Relaxed crystal structures

Li2Co3VO8 (R-3m), relaxed in r2SCAN+U:
{"group": "R-3m", "cell": {"a": 5.697, "c": 13.711}, "sites": [["Li", "6c", 0, 0, 0.3738], ["Co", "9d", 0.5, 0, 0.5], ["V", "3a", 0, 0, 0], ["O", "6c", 0, 0, 0.2359], ["O", "18h", 0.1491, 0.8509, 0.0851]]}

Li2Co5O8 (C2/m), relaxed in r2SCAN+U:
{"group": "C2/m", "cell": {"a": 9.887, "b": 5.665, "c": 5.68, "beta": 123.27}, "sites": [["Li", "4e", 0.25, 0.25, 0], ["Co", "2b", 0, 0.5, 0], ["Co", "2c", 0, 0, 0.5], ["Co", "2d", 0, 0.5, 0.5], ["Co", "4f", 0.25, 0.25, 0.5], ["O", "4i", 0.248, 0, 0.7279], ["O", "4i", 0.2692, 0, 0.2889], ["O", "8j", 0.0172, 0.2633, 0.2809]]}

LiCoO2 (Cccm), relaxed in r2SCAN+U:
{"group": "Cccm", "cell": {"a": 8.113, "b": 5.671, "c": 5.648}, "sites": [["Co", "4a", 0, 0, 0.25], ["Li", "4b", 0, 0.5, 0.25], ["Co", "4e", 0.25, 0.25, 0], ["Li", "4f", 0.25, 0.75, 0], ["O", "8g", 0.2372, 0, 0.25], ["O", "8l", 0.011, 0.2289, 0]]}

Co3VO6 (R3), relaxed in r2SCAN+U:
{"group": "R3", "cell": {"a": 4.932, "c": 13.75}, "sites": [["Co", "3a", 0, 0, 0.356], ["Co", "3a", 0, 0, 0.6403], ["Co", "3a", 0, 0, 0.1497], ["V", "3a", 0, 0, 0.8435], ["O", "9b", 0.3252, 0.0256, 0.2362], ["O", "9b", 0.6879, 0.9795, 0.7485]]}

LiCo3O5 (P-1), relaxed in r2SCAN+U:
{"group": "P-1", "cell": {"a": 4.854, "b": 7.432, "c": 5.806, "alpha": 67.96, "beta": 105.9, "gamma": 70.91}, "sites": [["Co", "1a", 0, 0, 0], ["Co", "1b", 0, 0, 0.5], ["Co", "2i", 0.7989, 0.4045, 0.4934], ["Co", "2i", 0.5983, 0.8002, 0.499], ["Li", "2i", 0.7998, 0.4157, -0.0008], ["O", "2i", 0.1643, 0.1171, 0.7028], ["O", "2i", 0.5928, 0.3089, 0.7129], ["O", "2i", 0.7912, 0.9142, 0.7121], ["O", "2i", 0.9673, 0.5195, 0.7094], ["O", "2i", 0.3727, 0.7156, 0.7091]]}

LiCo5O6 (C2/m), relaxed in r2SCAN+U:
{"group": "C2/m", "cell": {"a": 13.015, "b": 2.962, "c": 6.016, "beta": 103.8}, "sites": [["Co", "2a", 0, 0, 0], ["Li", "2c", 0, 0, 0.5], ["Co", "4i", 0.6652, 0, 0.3384], ["Co", "4i", 0.6642, 0, 0.8274], ["O", "4i", 0.5019, 0, 0.2348], ["O", "4i", 0.1641, 0, 0.0792], ["O", "4i", 0.1703, 0, 0.5889]]}

LiCo3O5 (P-1), relaxed in r2SCAN+U:
{"group": "P-1", "cell": {"a": 4.864, "b": 7.446, "c": 4.993, "alpha": 101.92, "beta": 78.51, "gamma": 70.98}, "sites": [["Co", "1a", 0, 0, 0], ["Co", "1g", 0, 0.5, 0.5], ["Co", "2i", 0.2034, 0.0996, 0.4907], ["Co", "2i", 0.405, 0.6981, 0.4953], ["Li", "2i", 0.7908, 0.4197, -0.0009], ["O", "2i", 0.3839, 0.9467, 0.7151], ["O", "2i", 0.8175, 0.14, 0.7223], ["O", "2i", 0.0074, 0.7512, 0.7249], ["O", "2i", 0.1964, 0.3439, 0.7101], ["O", "2i", 0.5982, 0.5416, 0.7128]]}

LiCo3O5 (Cmcm), relaxed in r2SCAN+U:
{"group": "Cmcm", "cell": {"a": 2.909, "b": 9.63, "c": 12.158}, "sites": [["Co", "4a", 0, 0, 0], ["Co", "8f", 0, 0.2664, 0.1173], ["Li", "4c", 0, 0.522, 0.25], ["O", "4c", 0, 0.1831, 0.25], ["O", "8f", 0, 0.3554, 0.5462], ["O", "8f", 0, 0.092, 0.6343]]}
